Relaxed structures: BiTe2

Sheets with different numbers of (001) layers were taken from layered BiTe2, stacked as in the bulk. Each sheet stands free in vacuum, and its atoms and in-plane lattice relaxed.

BiTe2 (C2/m), relaxed in r2SCAN+D3(BJ):
{"group": "C2/m", "cell": {"a": 18.343, "b": 4.425, "c": 13.218, "beta": 128.21}, "sites": [["Bi", "4i", 0.1166, 0, 0.4055], ["Bi", "4i", 0.197, 0, 0.0851], ["Te", "4i", 0.0376, 0.5, 0.9358], ["Te", "4i", 0.092, 0.5, 0.5511], ["Te", "4i", 0.1541, 0, 0.8326], ["Te", "4i", 0.2038, 0.5, 0.3382]]}

BiTe2 (C2/m), relaxed in rVV10:
{"group": "C2/m", "cell": {"a": 18.629, "b": 4.497, "c": 13.34, "beta": 128.56}, "sites": [["Bi", "4i", 0.115, 0, 0.4025], ["Bi", "4i", 0.1983, 0, 0.0877], ["Te", "4i", 0.0381, 0.5, 0.9352], ["Te", "4i", 0.0928, 0.5, 0.5515], ["Te", "4i", 0.1513, 0, 0.8287], ["Te", "4i", 0.203, 0.5, 0.3351]]}

BiTe2 (C2/m), relaxed in r2SCAN+rVV10:
{"group": "C2/m", "cell": {"a": 18.363, "b": 4.425, "c": 13.188, "beta": 128.22}, "sites": [["Bi", "4i", 0.1162, 0, 0.404], ["Bi", "4i", 0.1972, 0, 0.0857], ["Te", "4i", 0.0376, 0.5, 0.9355], ["Te", "4i", 0.0918, 0.5, 0.5503], ["Te", "4i", 0.154, 0, 0.8322], ["Te", "4i", 0.2045, 0.5, 0.3382]]}

A sheet of BiTe2 (C2/m), 1 layer, relaxed in r2SCAN+D3(BJ):
6
Lattice="8.5927 -0.2254 0 -1.0485 4.3449 0 0 0 16.5738" pbc="T T F"
Te 4.195 1.012 6.43
Te 0.166 2.339 7.103
Bi 5.21 3.556 7.996
Bi 2.335 0.563 8.578
Te 7.379 1.781 9.471
Te 3.349 3.107 10.144

A sheet of BiTe2 (C2/m), 1 layer, relaxed in rVV10:
6
Lattice="8.6383 -0.241 0 -1.0606 4.3951 0 0 0 16.5738" pbc="T T F"
Te 4.267 1.03 6.397
Te 0.112 2.353 7.045
Bi 5.254 3.593 8.02
Bi 2.323 0.561 8.554
Te 7.465 1.802 9.529
Te 3.311 3.124 10.177

A sheet of BiTe2 (C2/m), 1 layer, relaxed in r2SCAN+rVV10:
6
Lattice="8.5504 -0.2313 0 -1.0465 4.3367 0 0 0 16.5738" pbc="T T F"
Te 4.178 1.008 6.434
Te 0.154 2.332 7.095
Bi 5.19 3.547 7.994
Bi 2.314 0.558 8.58
Te 7.35 1.774 9.479
Te 3.326 3.097 10.14

A sheet of BiTe2 (C2/m), 2 layers, relaxed in r2SCAN+D3(BJ):
12
Lattice="9.3286 -0.0299 0 -1.0403 4.3109 0 0 0 21.72" pbc="T T F"
Te 4.136 0.998 6.436
Te 0.632 2.433 7.446
Bi 5.538 3.617 7.464
Bi 2.764 0.667 8.974
Te 7.721 1.863 8.967
Te 4.243 3.305 9.997
Te 0.28 2.348 11.802
Bi 7.065 3.986 12.801
Te 3.699 0.893 12.85
Te 5.977 1.442 14.298
Bi 1.572 2.66 14.355
Te 0.123 0.03 15.335

A sheet of BiTe2 (C2/m), 2 layers, relaxed in rVV10:
12
Lattice="9.4845 -0.0223 0 -1.054 4.3678 0 0 0 21.72" pbc="T T F"
Te 4.203 1.014 6.422
Te 0.729 2.487 7.448
Bi 5.635 3.671 7.44
Te 7.883 1.902 8.934
Bi 2.845 0.687 9.047
Te 4.384 3.369 10.071
Te 0.277 2.378 11.751
Bi 7.151 4.037 12.738
Te 3.719 0.897 12.851
Te 6.076 1.466 14.279
Bi 1.54 2.683 14.389
Te 0.061 0.015 15.356

A sheet of BiTe2 (C2/m), 2 layers, relaxed in r2SCAN+rVV10:
12
Lattice="9.3279 -0.0253 0 -1.0381 4.3021 0 0 0 21.72" pbc="T T F"
Te 4.126 0.996 6.455
Te 0.635 2.43 7.463
Bi 5.533 3.611 7.469
Bi 2.759 0.666 8.998
Te 7.718 1.862 8.978
Te 4.249 3.302 10.009
Te 0.296 2.348 11.793
Te 3.697 0.892 12.845
Bi 7.07 3.982 12.771
Te 5.988 1.445 14.276
Bi 1.572 2.656 14.355
Te 0.115 0.028 15.314

A sheet of BiTe2 (C2/m), 3 layers, relaxed in r2SCAN+D3(BJ):
18
Lattice="9.3743 -0.0157 0 -1.0389 4.3051 0 0 0 27.0014" pbc="T T F"
Te 4.035 0.974 6.488
Te 0.498 2.398 7.503
Bi 5.435 3.589 7.525
Bi 2.645 0.638 9.022
Te 7.635 1.842 9.032
Te 4.122 3.273 10.045
Te 0.411 2.377 11.813
Bi 7.181 4.011 12.527
Te 3.675 0.887 12.954
Te 6.127 1.479 14.048
Bi 1.583 2.66 14.474
Te 0.017 0.004 15.188
Te 4.642 3.398 16.956
Te 2.168 0.523 17.969
Bi 7.157 1.727 17.979
Bi 3.329 3.081 19.476
Te 8.266 4.272 19.499
Te 5.768 1.392 20.513

A sheet of BiTe2 (C2/m), 3 layers, relaxed in rVV10:
18
Lattice="9.5261 -0.0114 0 -1.0536 4.3662 0 0 0 27.0014" pbc="T T F"
Te 4.058 0.979 6.456
Te 0.514 2.434 7.498
Bi 5.483 3.633 7.499
Te 7.731 1.866 9.028
Bi 2.667 0.644 9.065
Te 4.193 3.322 10.1
Te 0.439 2.416 11.781
Bi 7.298 4.071 12.476
Te 3.721 0.898 12.957
Te 6.241 1.506 14.045
Bi 1.611 2.699 14.525
Te 8.47 4.354 15.22
Te 4.716 3.448 16.902
Bi 7.295 1.76 17.937
Te 2.231 0.538 17.973
Bi 3.426 3.137 19.502
Te 8.395 4.336 19.503
Te 5.904 1.425 20.546

A sheet of BiTe2 (C2/m), 3 layers, relaxed in r2SCAN+rVV10:
18
Lattice="9.3762 -0.0123 0 -1.0375 4.2994 0 0 0 27.0014" pbc="T T F"
Te 4.007 0.967 6.519
Te 0.48 2.391 7.535
Bi 5.411 3.581 7.543
Bi 2.623 0.633 9.059
Te 7.611 1.837 9.059
Te 4.108 3.266 10.069
Te 0.424 2.377 11.82
Bi 7.187 4.009 12.509
Te 3.67 0.886 12.966
Te 6.135 1.48 14.036
Bi 1.581 2.656 14.493
Te 0.005 0.001 15.182
Te 4.66 3.399 16.932
Te 2.195 0.53 17.942
Bi 7.183 1.733 17.943
Bi 3.358 3.085 19.458
Te 8.288 4.275 19.466
Te 5.798 1.399 20.482
